Relaxed structures from a DFT study of Si at the coincidence interface of Ir(111) with Ti-terminated TiN(111)

They can include metastable forms and reference structures, such as a clean host or a free molecule. Learned potentials proposed many of the starting structures, and made any amorphous part.

A periodic cell (Ir96N39SiTi52), relaxed in r2SCAN with the first 42 atoms held:
188
Lattice="10.8748 0 0 -5.4374 9.4178 0 5.4374 -3.1393 22.7769" pbc="T T T"
N 8.325 -2.415 18.509
N 11.258 -1.698 18.538
N 14.237 -1.001 18.509
N 6.295 -0.256 18.518
N 9.211 0.513 18.538
N 12.149 1.181 18.538
N 10.056 3.412 18.509
N 2.066 4.091 18.518
N 7.945 5.579 18.518
N -0.002 6.277 18.484
N 4.222 1.892 18.575
N 7.121 2.71 18.575
N 4.963 4.812 18.575
Ti 12.946 -2.128 19.702
Ti 5.066 -1.48 19.694
Ti 7.995 -0.733 19.702
Ti 10.873 -0.001 19.678
Ti 2.955 0.66 19.691
Ti 5.984 1.402 19.691
Ti 8.822 2.229 19.691
Ti 11.678 2.857 19.702
Ti 3.658 3.531 19.691
Ti 6.664 4.481 19.691
Ti 9.62 5.127 19.694
Ti 1.621 5.767 19.694
Ti 4.53 6.526 19.691
Ir 9.544 -0.803 21.832
Ir 12.232 -0.751 21.832
Ir 10.843 1.551 21.832
Ir -0.002 6.277 21.841
Ir 4.015 -0.765 21.875
Ir 6.721 -0.771 21.879
Ir 8.104 1.493 21.891
Ir 2.676 1.65 21.891
Ir 9.526 3.86 21.875
Ir 1.407 3.979 21.879
Ir 8.178 6.206 21.879
Ir 2.766 6.319 21.875
Ir 5.526 6.272 21.891
Ir 5.365 1.597 22.014
Ir 6.806 3.848 22.014
Ir 4.136 3.97 22.014
Ir 8.149 1.548 1.347
Ir 4.054 3.895 1.349
Ir -0.035 1.552 1.36
Ir 2.687 1.563 1.353
Ir 5.448 1.563 1.351
Ir -1.414 3.918 1.385
Ir 1.311 3.896 1.376
Ir 6.77 3.938 1.351
Ir 2.73 6.225 1.383
Ir -2.735 6.319 1.388
Ir -0.011 6.267 1.424
Ir 5.432 6.283 1.356
Ir -4.091 8.649 1.366
Ir 1.388 8.6 1.384
Ir 4.086 8.608 1.363
Ir -1.353 8.662 1.391
Ir 1.332 0.78 3.57
Ir 4.055 0.789 3.567
Ir 6.776 0.765 3.559
Ir 9.495 0.76 3.551
Ir -0.032 3.122 3.558
Ir 2.688 3.126 3.567
Ir 5.412 3.132 3.56
Ir 8.122 3.128 3.56
Ir -1.393 5.488 3.586
Ir 1.34 5.468 3.597
Ir 4.068 5.474 3.576
Ir 6.773 5.487 3.571
Ir -0.019 7.841 3.582
Ir 2.717 7.81 3.567
Ir 5.425 7.836 3.574
Ir -2.743 7.859 3.584
Ir 8.127 -0.051 5.724
Ir 9.503 2.367 5.724
Ir 2.685 -0.009 5.785
Ir 5.431 -0.024 5.761
Ir 10.846 -0.017 5.793
Ir 1.328 2.329 5.784
Ir 6.778 2.341 5.751
Ir 4.038 2.359 5.75
Ir -0.029 4.681 5.769
Ir 2.686 4.68 5.792
Ir 5.394 4.691 5.789
Ir 8.117 4.704 5.779
Ir 1.341 7.033 5.773
Ir 4.052 7.041 5.794
Ir -1.395 7.055 5.774
Ir 6.754 7.063 5.79
Ir 8.32 1.436 7.816
Ir 5.29 1.5 7.872
Ir -0.042 6.243 7.935
Ir 9.5 -0.856 8.039
Ir 4.059 -0.791 7.966
Ir 6.803 -0.818 7.995
Ir 12.203 -0.78 8.028
Ir 2.685 1.561 8.023
Ir 10.864 1.563 8.027
Ir 1.311 3.869 8.002
Ir 4.032 3.895 8.009
Ir 9.461 3.926 7.975
Ir 6.755 4.009 7.955
Ir 2.687 6.221 8.007
Ir 5.39 6.253 8.03
Ir 8.093 6.298 7.989
Si 6.886 2.135 9.319
Ir -0.046 7.751 10.095
Ir 1.242 5.433 10.175
Ir -1.418 5.567 10.157
Ir 4.062 0.765 10.257
Ir -0.134 3.13 10.297
Ir 2.65 3.089 10.348
Ir 3.963 5.428 10.295
Ir 6.695 5.604 10.342
Ir 2.713 7.712 10.318
Ir -2.723 7.922 10.291
Ir 1.262 0.813 10.358
Ir 9.394 0.776 10.382
Ir 5.389 7.901 10.35
Ir 5.314 3.23 10.559
Ir 8.164 3.408 10.611
Ir 6.7 0.394 10.677
Ti 4.928 -1.378 12.487
Ti 10.901 -0.001 12.516
Ti 2.885 0.752 12.489
Ti 0.909 2.9 12.503
Ti 9.665 4.972 12.543
Ti 1.795 5.88 12.501
Ti 4.655 6.55 12.486
Ti 7.506 7.188 12.502
Ti 7.995 -0.678 12.602
Ti 5.804 1.499 12.631
Ti 8.837 2.117 12.58
Ti 3.79 3.656 12.59
Ti 6.693 4.313 12.596
N 0.483 4.609 13.637
N -1.665 6.735 13.621
N 1.236 7.527 13.63
N 9.644 -1.195 13.688
N 12.552 -0.509 13.654
N 4.583 0.258 13.694
N 7.527 1.004 13.749
N 10.512 1.697 13.68
N 2.542 2.416 13.707
N 8.386 3.855 13.739
N 3.377 5.34 13.703
N 6.267 6.026 13.718
N 5.44 3.167 13.786
Ti 0.016 6.291 14.818
Ti 11.289 -1.694 14.879
Ti 3.342 -0.974 14.858
Ti 6.277 -0.236 14.887
Ti 9.224 0.499 14.918
Ti 12.153 1.206 14.879
Ti 4.185 1.934 14.911
Ti 7.13 2.679 14.927
Ti 10.07 3.388 14.885
Ti 2.098 4.115 14.868
Ti 5.016 4.841 14.904
Ti 7.965 5.562 14.873
Ti 2.945 7.009 14.884
N 12.967 -2.177 16.104
N 5.018 -1.454 16.088
N 7.95 -0.714 16.112
N 10.892 0 16.112
N 2.937 0.708 16.114
N 5.862 1.455 16.142
N 8.806 2.189 16.128
N 11.734 2.897 16.105
N 3.765 3.623 16.137
N 6.694 4.36 16.141
N 9.635 5.078 16.092
N 1.674 5.803 16.089
N 4.595 6.529 16.123
Ti 6.688 -1.926 17.334
Ti 9.609 -1.198 17.329
Ti 12.551 -0.499 17.324
Ti 7.544 0.976 17.349
Ti 10.475 1.698 17.329
Ti 2.511 2.397 17.345
Ti 0.428 4.593 17.335
Ti 6.262 6.046 17.343
Ti 9.204 6.755 17.335
Ti 4.612 0.231 17.353
Ti 5.437 3.139 17.4
Ti 8.37 3.88 17.359
Ti 3.333 5.308 17.353

A periodic cell (Ir95N39SiTi52), relaxed in r2SCAN with the first 42 atoms held:
187
Lattice="10.8748 0 0 -5.4374 9.4178 0 5.4374 -3.1393 22.7769" pbc="T T T"
N 8.325 -2.415 18.509
N 11.258 -1.698 18.538
N 14.237 -1.001 18.509
N 6.295 -0.256 18.518
N 9.211 0.513 18.538
N 12.149 1.181 18.538
N 10.056 3.412 18.509
N 2.066 4.091 18.518
N 7.945 5.579 18.518
N -0.002 6.277 18.484
N 4.222 1.892 18.575
N 7.121 2.71 18.575
N 4.963 4.812 18.575
Ti 12.946 -2.128 19.702
Ti 5.066 -1.48 19.694
Ti 7.995 -0.733 19.702
Ti 10.873 -0.001 19.678
Ti 2.955 0.66 19.691
Ti 5.984 1.402 19.691
Ti 8.822 2.229 19.691
Ti 11.678 2.857 19.702
Ti 3.658 3.531 19.691
Ti 6.664 4.481 19.691
Ti 9.62 5.127 19.694
Ti 1.621 5.767 19.694
Ti 4.53 6.526 19.691
Ir 9.544 -0.803 21.832
Ir 12.232 -0.751 21.832
Ir 10.843 1.551 21.832
Ir -0.002 6.277 21.841
Ir 4.015 -0.765 21.875
Ir 6.721 -0.771 21.879
Ir 8.104 1.493 21.891
Ir 2.676 1.65 21.891
Ir 9.526 3.86 21.875
Ir 1.407 3.979 21.879
Ir 8.178 6.206 21.879
Ir 2.766 6.319 21.875
Ir 5.526 6.272 21.891
Ir 5.365 1.597 22.014
Ir 6.806 3.848 22.014
Ir 4.136 3.97 22.014
Ir -0.024 1.56 1.38
Ir 2.704 1.571 1.366
Ir 5.461 1.571 1.367
Ir 8.163 1.558 1.368
Ir -1.404 3.923 1.406
Ir 1.319 3.898 1.403
Ir 4.066 3.901 1.366
Ir 6.782 3.943 1.367
Ir 2.739 6.242 1.404
Ir -2.718 6.322 1.406
Ir 0.001 6.28 1.442
Ir 5.44 6.291 1.376
Ir 1.399 8.614 1.4
Ir 4.095 8.623 1.38
Ir -4.08 8.664 1.383
Ir -1.337 8.672 1.404
Ir 1.356 0.79 3.584
Ir 4.08 0.805 3.6
Ir 6.801 0.785 3.596
Ir 9.513 0.782 3.595
Ir -0.017 3.138 3.604
Ir 2.712 3.141 3.596
Ir 5.435 3.142 3.596
Ir 8.142 3.137 3.602
Ir -1.38 5.504 3.601
Ir 1.362 5.48 3.61
Ir 4.099 5.487 3.586
Ir 6.796 5.5 3.598
Ir 2.735 7.836 3.601
Ir -2.719 7.875 3.598
Ir 0.007 7.857 3.611
Ir 5.446 7.855 3.593
Ir 2.717 0.011 5.815
Ir 5.455 0.01 5.814
Ir 8.177 0.009 5.818
Ir 10.882 0.011 5.819
Ir 1.358 2.362 5.836
Ir 4.083 2.351 5.822
Ir 6.802 2.367 5.825
Ir 9.515 2.363 5.82
Ir 0.002 4.701 5.825
Ir 2.716 4.694 5.818
Ir 5.428 4.715 5.814
Ir 8.143 4.726 5.811
Ir -1.367 7.072 5.795
Ir 1.37 7.064 5.8
Ir 4.083 7.06 5.805
Ir 6.786 7.081 5.818
Si 1.349 3.845 7.942
Ir 4.117 -0.762 8.014
Ir 6.84 -0.785 8.011
Ir 9.53 -0.808 8.043
Ir 12.245 -0.749 8.045
Ir 2.741 1.573 8.049
Ir 5.454 1.582 8.037
Ir 8.154 1.586 8.046
Ir 4.077 3.898 8.029
Ir 6.774 3.94 8.034
Ir 9.471 3.946 8.018
Ir 2.726 6.237 7.989
Ir -0.022 6.301 7.956
Ir 5.426 6.264 8.038
Ir 8.136 6.317 8.007
Ir 10.864 1.601 8.053
Ir 1.293 5.351 10.062
Ir -1.364 5.55 10.185
Ir 0.081 7.799 10.188
Ir 4.158 0.752 10.319
Ir 6.851 0.757 10.299
Ir -0.129 3.122 10.349
Ir 2.661 3.098 10.325
Ir 8.113 3.198 10.309
Ir 4 5.425 10.3
Ir 6.774 5.548 10.306
Ir 2.748 7.752 10.293
Ir -2.67 7.914 10.289
Ir 5.46 7.863 10.341
Ir 9.499 0.727 10.358
Ir 1.323 0.802 10.364
Ir 5.427 3.131 10.357
Ti 1.777 5.882 12.436
Ti 4.889 -1.413 12.497
Ti 7.914 -0.668 12.49
Ti 10.871 -0.008 12.509
Ti 2.878 0.724 12.487
Ti 5.804 1.47 12.494
Ti 8.802 2.124 12.482
Ti 0.899 2.888 12.504
Ti 3.81 3.634 12.488
Ti 6.687 4.282 12.496
Ti 9.633 4.937 12.509
Ti 4.632 6.548 12.474
Ti 7.485 7.181 12.493
N 9.594 -1.191 13.641
N 12.533 -0.52 13.648
N 10.485 1.69 13.65
N 0.469 4.603 13.6
N 3.355 5.321 13.649
N -1.69 6.703 13.612
N 1.214 7.512 13.601
N 4.576 0.25 13.671
N 7.509 0.993 13.673
N 2.545 2.406 13.677
N 5.434 3.133 13.703
N 8.36 3.831 13.671
N 6.25 5.998 13.674
Ti 6.262 -0.237 14.843
Ti 2.099 4.111 14.837
Ti 7.939 5.537 14.848
Ti 0.003 6.271 14.803
Ti 2.92 7.013 14.841
Ti 11.274 -1.704 14.867
Ti 3.329 -0.984 14.854
Ti 9.198 0.492 14.871
Ti 12.14 1.19 14.874
Ti 4.187 1.922 14.865
Ti 7.112 2.66 14.86
Ti 10.051 3.369 14.857
Ti 5.004 4.826 14.856
N 12.954 -2.189 16.087
N 5.014 -1.457 16.073
N 7.937 -0.718 16.084
N 10.871 -0.005 16.092
N 2.932 0.707 16.1
N 5.857 1.448 16.111
N 8.789 2.181 16.099
N 11.725 2.895 16.086
N 3.762 3.616 16.11
N 6.682 4.344 16.111
N 9.623 5.067 16.074
N 1.668 5.797 16.068
N 4.58 6.517 16.095
Ti 6.684 -1.928 17.321
Ti 9.605 -1.201 17.314
Ti 12.544 -0.502 17.316
Ti 4.609 0.229 17.341
Ti 7.541 0.975 17.332
Ti 10.469 1.695 17.316
Ti 2.508 2.396 17.331
Ti 8.365 3.874 17.342
Ti 0.424 4.586 17.324
Ti 3.331 5.305 17.337
Ti 6.256 6.042 17.331
Ti 9.198 6.749 17.326
Ti 5.436 3.138 17.376

A periodic cell (Ir95N39SiTi52), relaxed in r2SCAN with the first 42 atoms held:
187
Lattice="10.8748 0 0 -5.4374 9.4178 0 5.4374 -3.1393 22.7769" pbc="T T T"
N 8.325 -2.415 18.509
N 11.258 -1.698 18.538
N 14.237 -1.001 18.509
N 6.295 -0.256 18.518
N 9.211 0.513 18.538
N 12.149 1.181 18.538
N 10.056 3.412 18.509
N 2.066 4.091 18.518
N 7.945 5.579 18.518
N -0.002 6.277 18.484
N 4.222 1.892 18.575
N 7.121 2.71 18.575
N 4.963 4.812 18.575
Ti 12.946 -2.128 19.702
Ti 5.066 -1.48 19.694
Ti 7.995 -0.733 19.702
Ti 10.873 -0.001 19.678
Ti 2.955 0.66 19.691
Ti 5.984 1.402 19.691
Ti 8.822 2.229 19.691
Ti 11.678 2.857 19.702
Ti 3.658 3.531 19.691
Ti 6.664 4.481 19.691
Ti 9.62 5.127 19.694
Ti 1.621 5.767 19.694
Ti 4.53 6.526 19.691
Ir 9.544 -0.803 21.832
Ir 12.232 -0.751 21.832
Ir 10.843 1.551 21.832
Ir -0.002 6.277 21.841
Ir 4.015 -0.765 21.875
Ir 6.721 -0.771 21.879
Ir 8.104 1.493 21.891
Ir 2.676 1.65 21.891
Ir 9.526 3.86 21.875
Ir 1.407 3.979 21.879
Ir 8.178 6.206 21.879
Ir 2.766 6.319 21.875
Ir 5.526 6.272 21.891
Ir 5.365 1.597 22.014
Ir 6.806 3.848 22.014
Ir 4.136 3.97 22.014
Ir -0.024 1.56 1.376
Ir 2.699 1.566 1.375
Ir 5.464 1.567 1.373
Ir 8.163 1.558 1.365
Ir -1.405 3.924 1.404
Ir 1.318 3.899 1.399
Ir 4.065 3.907 1.374
Ir 6.782 3.946 1.367
Ir 2.738 6.243 1.405
Ir -2.725 6.325 1.401
Ir -0.002 6.279 1.442
Ir 5.443 6.293 1.367
Ir 1.399 8.613 1.398
Ir 4.096 8.62 1.383
Ir -4.08 8.657 1.379
Ir -1.34 8.668 1.406
Ir 1.357 0.796 3.584
Ir 4.08 0.8 3.601
Ir 6.795 0.789 3.588
Ir 9.51 0.776 3.587
Ir -0.02 3.131 3.6
Ir 2.713 3.137 3.597
Ir 5.436 3.14 3.595
Ir 8.139 3.135 3.598
Ir -1.372 5.499 3.61
Ir 1.365 5.484 3.61
Ir 4.09 5.475 3.588
Ir 6.791 5.499 3.597
Ir 2.738 7.838 3.6
Ir 5.439 7.849 3.594
Ir -2.722 7.869 3.602
Ir 0.009 7.857 3.611
Ir 2.716 0.007 5.813
Ir 5.461 0.011 5.81
Ir 8.175 0.008 5.808
Ir 10.86 -0.002 5.825
Ir 1.354 2.333 5.811
Ir 4.081 2.346 5.826
Ir 6.796 2.362 5.812
Ir 9.511 2.356 5.812
Ir -0.007 4.701 5.803
Ir 2.722 4.69 5.805
Ir 5.422 4.715 5.819
Ir 8.134 4.724 5.814
Ir -1.366 7.082 5.806
Ir 1.375 7.066 5.802
Ir 4.076 7.079 5.834
Ir 6.776 7.08 5.817
Ir 4.125 -0.756 8.011
Ir 6.887 -0.783 8
Ir 12.228 -0.763 8.046
Ir 2.726 1.565 8.044
Ir 5.466 1.577 8.03
Ir 8.146 1.599 8.037
Ir 10.841 1.56 8.04
Ir 1.338 3.886 8.007
Ir 4.079 3.903 8.031
Ir 6.777 3.937 8.03
Ir 9.476 3.947 8.009
Ir 2.712 6.211 8.005
Ir 0.004 6.283 7.969
Ir 5.419 6.28 8.046
Ir 8.131 6.322 8.005
Si 9.547 -0.811 8.081
Ir 1.297 5.447 10.183
Ir -1.367 5.568 10.163
Ir 0.082 7.822 10.174
Ir 4.158 0.768 10.302
Ir 6.874 0.758 10.305
Ir 9.515 0.751 10.338
Ir -0.088 3.149 10.297
Ir 2.671 3.1 10.302
Ir 5.443 3.142 10.338
Ir 8.139 3.211 10.309
Ir 4.035 5.449 10.312
Ir 6.797 5.555 10.308
Ir 2.774 7.773 10.275
Ir -2.657 7.92 10.296
Ir 1.322 0.795 10.35
Ir 5.498 7.857 10.397
Ti 4.887 -1.412 12.49
Ti 7.919 -0.662 12.489
Ti 10.87 -0.012 12.512
Ti 2.877 0.728 12.48
Ti 5.804 1.473 12.487
Ti 8.804 2.119 12.473
Ti 0.901 2.885 12.496
Ti 3.814 3.643 12.489
Ti 6.689 4.285 12.49
Ti 9.642 4.935 12.492
Ti 1.77 5.875 12.5
Ti 4.62 6.552 12.5
Ti 7.479 7.187 12.495
N 12.533 -0.517 13.647
N 10.487 1.695 13.645
N 0.469 4.599 13.611
N -1.69 6.703 13.608
N 1.212 7.521 13.606
N 9.593 -1.185 13.65
N 4.575 0.25 13.664
N 7.509 0.995 13.671
N 2.546 2.41 13.673
N 5.436 3.134 13.697
N 8.363 3.832 13.663
N 3.366 5.319 13.671
N 6.25 6 13.675
Ti 6.26 -0.237 14.84
Ti 2.101 4.106 14.845
Ti 7.939 5.538 14.843
Ti -0.006 6.276 14.807
Ti 11.275 -1.699 14.871
Ti 3.328 -0.982 14.852
Ti 9.2 0.496 14.866
Ti 12.142 1.195 14.868
Ti 4.186 1.922 14.859
Ti 7.112 2.662 14.855
Ti 10.051 3.372 14.852
Ti 5.009 4.822 14.862
Ti 2.922 7.019 14.855
N 12.955 -2.188 16.086
N 5.013 -1.455 16.073
N 7.937 -0.713 16.085
N 10.872 -0.002 16.093
N 2.933 0.708 16.098
N 5.857 1.45 16.109
N 8.79 2.183 16.096
N 11.724 2.894 16.086
N 3.764 3.614 16.111
N 6.685 4.343 16.111
N 9.622 5.068 16.073
N 1.667 5.798 16.074
N 4.583 6.518 16.1
Ti 6.684 -1.928 17.325
Ti 9.604 -1.2 17.316
Ti 12.545 -0.501 17.317
Ti 4.608 0.23 17.34
Ti 7.541 0.975 17.33
Ti 10.469 1.695 17.316
Ti 2.509 2.395 17.33
Ti 8.365 3.875 17.34
Ti 0.425 4.587 17.325
Ti 3.332 5.305 17.341
Ti 6.256 6.042 17.331
Ti 9.197 6.749 17.326
Ti 5.436 3.137 17.376

A slab (Ir96N39SiTi52, net moment 8.3 μB), relaxed in r2SCAN with the first 42 atoms held:
188
Lattice="10.8748 0 0 -5.4374 9.4178 0 0 0 33.45" pbc="T T F"
N 9.21 0.513 12.511
N 1.273 1.18 12.511
N 4.221 1.892 12.548
N 7.12 2.71 12.548
N -0.82 3.412 12.482
N 2.065 4.091 12.491
N 4.962 4.812 12.548
N -2.931 5.579 12.491
N -0.003 6.277 12.458
N 2.887 7.002 12.482
N 5.82 7.72 12.511
N -2.076 8.417 12.482
N 0.857 9.162 12.491
Ti 2.953 0.66 13.664
Ti 5.983 1.402 13.664
Ti 8.821 2.228 13.664
Ti 0.802 2.857 13.676
Ti 3.657 3.531 13.664
Ti 6.663 4.481 13.664
Ti -1.256 5.127 13.667
Ti 1.619 5.767 13.667
Ti 4.529 6.525 13.664
Ti -3.367 7.29 13.676
Ti -0.372 7.937 13.667
Ti 2.556 8.684 13.676
Ti 5.435 9.417 13.651
Ir -0.034 1.551 15.805
Ir -1.351 3.859 15.848
Ir -0.003 6.277 15.814
Ir 2.764 6.319 15.848
Ir 4.106 8.614 15.805
Ir -4.081 8.667 15.805
Ir -1.423 8.653 15.848
Ir 8.103 1.493 15.865
Ir 2.675 1.649 15.865
Ir 1.406 3.979 15.853
Ir -2.698 6.206 15.853
Ir 5.525 6.271 15.865
Ir 1.283 8.647 15.853
Ir 5.364 1.596 15.988
Ir 6.804 3.847 15.988
Ir 4.135 3.97 15.988
Ti 2.924 0.724 6.503
Ti 5.852 1.449 6.509
Ti 8.779 2.172 6.503
Ti 0.834 2.896 6.502
Ti 3.762 3.62 6.509
Ti 6.687 4.344 6.509
Ti -1.259 5.067 6.503
Ti 1.672 5.795 6.503
Ti 4.598 6.518 6.503
Ti -3.351 7.243 6.502
Ti -0.424 7.969 6.503
Ti 2.506 8.693 6.502
Ti 5.434 9.417 6.5
N 4.599 0.241 7.615
N 7.526 0.969 7.614
N -0.419 1.69 7.61
N 2.51 2.411 7.615
N 5.434 3.138 7.619
N 8.361 3.863 7.615
N 0.416 4.585 7.61
N 3.344 5.31 7.615
N 6.267 6.034 7.615
N -1.678 6.76 7.61
N 1.253 7.486 7.61
N 4.178 8.21 7.61
N -3.768 8.931 7.61
Ti 9.199 0.485 8.817
Ti 1.255 1.204 8.817
Ti 4.185 1.93 8.829
Ti 7.106 2.66 8.829
Ti -0.842 3.381 8.82
Ti 2.087 4.098 8.818
Ti 5.013 4.824 8.829
Ti -2.935 5.556 8.818
Ti -0.003 6.277 8.812
Ti 2.925 6.998 8.82
Ti 5.85 7.725 8.817
Ti -2.091 8.452 8.82
Ti 0.839 9.177 8.818
N 2.929 0.716 10.066
N 5.856 1.452 10.076
N 8.784 2.179 10.066
N 0.84 2.892 10.06
N 3.763 3.615 10.076
N 6.683 4.346 10.075
N -1.259 5.07 10.054
N 1.67 5.793 10.054
N 4.59 6.518 10.066
N -3.356 7.239 10.06
N -0.421 7.968 10.054
N 2.506 8.7 10.06
N 5.434 9.416 10.063
Ti 4.613 0.233 11.319
Ti 7.543 0.977 11.312
Ti -0.409 1.695 11.296
Ti 2.509 2.392 11.312
Ti 8.36 3.878 11.319
Ti 0.423 4.586 11.309
Ti 3.33 5.302 11.318
Ti 6.251 6.044 11.312
Ti -1.68 6.753 11.309
Ti 1.249 7.492 11.309
Ti 4.168 8.217 11.297
Ti -3.768 8.919 11.297
Ti 5.434 3.138 11.352
Ir 1.343 0.803 18.113
Ir 9.501 0.763 18.114
Ir 0.006 3.152 18.118
Ir 2.713 3.183 18.15
Ir -1.343 5.479 18.135
Ir 1.357 5.518 18.134
Ir -2.715 7.833 18.118
Ir -0.026 7.837 18.134
Ir 2.698 7.848 18.117
Ir 5.457 7.848 18.114
Ir 4.032 0.782 18.154
Ir 6.755 0.76 18.151
Ir 5.433 3.138 18.197
Ir 8.175 3.103 18.159
Ir 4.093 5.53 18.155
Ir 6.832 5.472 18.155
Ir 10.873 -0.001 20.332
Ir -1.347 2.34 20.343
Ir 1.359 2.353 20.342
Ir 0.008 4.704 20.344
Ir -1.369 7.056 20.344
Ir 1.353 7.072 20.343
Ir 4.078 7.08 20.345
Ir 6.793 7.064 20.341
Ir -2.739 9.413 20.344
Ir 2.714 9.417 20.342
Ir 6.796 2.342 20.367
Ir 4.064 2.355 20.362
Ir -2.708 4.694 20.357
Ir 2.721 4.726 20.353
Ir 5.439 4.715 20.367
Ir -0.023 9.412 20.353
Ir -0.006 1.567 22.576
Ir 2.714 1.567 22.577
Ir 5.436 1.567 22.575
Ir 8.154 1.568 22.574
Ir -1.363 3.923 22.567
Ir 1.355 3.92 22.569
Ir 4.076 3.926 22.574
Ir 6.795 3.923 22.591
Ir -2.722 6.273 22.567
Ir -0.005 6.276 22.564
Ir 2.717 6.279 22.57
Ir 5.434 6.279 22.574
Ir -4.084 8.628 22.576
Ir -1.367 8.631 22.569
Ir 1.357 8.634 22.57
Ir 4.077 8.634 22.576
Ir 1.356 0.783 24.79
Ir 4.059 0.786 24.784
Ir 6.794 0.78 24.783
Ir 9.527 0.787 24.787
Ir 0.002 3.123 24.783
Ir 2.712 3.124 24.784
Ir 5.427 3.134 24.782
Ir 8.161 3.133 24.781
Ir -1.359 5.492 24.779
Ir 1.356 5.49 24.771
Ir 4.072 5.496 24.783
Ir 6.793 5.5 24.781
Ir -0.009 7.847 24.771
Ir 2.717 7.85 24.775
Ir -2.733 7.855 24.782
Ir 5.444 7.858 24.788
Ir 6.794 2.353 26.95
Ir -0.005 4.717 26.95
Ir 5.433 4.707 26.95
Ir 8.152 4.707 26.948
Ir -1.355 7.053 26.949
Ir 1.357 7.063 26.944
Ir 8.143 0 26.954
Ir 1.356 2.437 27.026
Ir 4.1 2.365 26.95
Ir 9.488 2.37 26.95
Ir 2.72 4.718 26.95
Ir 6.793 7.031 26.951
Ir 4.069 7.054 26.953
Ir -2.649 9.372 27.026
Ir 0.006 9.413 26.95
Ir 5.363 9.376 27.027
Si 1.36 0.783 28.685
